Relaxed surfaces of MoP4Si2 (R3m)

Miller indices refer to the conventional cell with roughly a = 3.5 Å, c = 38.9 Å. A slab's termination, or an adsorbate's site, needn't be the most stable one. Unless it was free, the lattice is the bulk crystal's, which may come from another functional.

A (0001) slab (MoP4Si2), relaxed in r2SCAN:
7
Lattice="3.4651 0 0 -1.7325 3.0009 0 0 0 23.8723" pbc="T T F"
P 0 0 7.29
Si 0 2.001 8.293
P 0 2.001 10.521
Mo 1.733 1 11.936
P 0 2.001 13.351
Si 0 2.001 15.58
P 0 0 16.582
